Relaxed crystal structures

Ag4CuBr5 (R3m), relaxed in r2SCAN+rVV10:
{"group": "R3m", "cell": {"a": 4.151, "c": 55.503}, "sites": [["Ag", "3a", 0, 0, 0], ["Ag", "3a", 0, 0, 0.1946], ["Ag", "3a", 0, 0, 0.4027], ["Ag", "3a", 0, 0, 0.5973], ["Cu", "3a", 0, 0, 0.8019], ["Br", "3a", 0, 0, 0.1473], ["Br", "3a", 0, 0, 0.3555], ["Br", "3a", 0, 0, 0.5501], ["Br", "3a", 0, 0, 0.7582], ["Br", "3a", 0, 0, 0.9528]]}

Ag5I4Cl (R3m), relaxed in r2SCAN+rVV10:
{"group": "R3m", "cell": {"a": 4.538, "c": 55.105}, "sites": [["Ag", "3a", 0, 0, 0], ["Ag", "3a", 0, 0, 0.1942], ["Ag", "3a", 0, 0, 0.402], ["Ag", "3a", 0, 0, 0.5971], ["Ag", "3a", 0, 0, 0.7907], ["I", "3a", 0, 0, 0.051], ["I", "3a", 0, 0, 0.2451], ["I", "3a", 0, 0, 0.6481], ["I", "3a", 0, 0, 0.8422], ["Cl", "3a", 0, 0, 0.4487]]}

Cd4ZnO5 (R3m), relaxed in r2SCAN+rVV10:
{"group": "R3m", "cell": {"a": 3.47, "c": 43.602}, "sites": [["Cd", "3a", 0, 0, 0], ["Cd", "3a", 0, 0, 0.195], ["Cd", "3a", 0, 0, 0.4026], ["Cd", "3a", 0, 0, 0.5975], ["Zn", "3a", 0, 0, 0.7983], ["O", "3a", 0, 0, 0.0498], ["O", "3a", 0, 0, 0.2448], ["O", "3a", 0, 0, 0.4528], ["O", "3a", 0, 0, 0.6473], ["O", "3a", 0, 0, 0.8425]]}
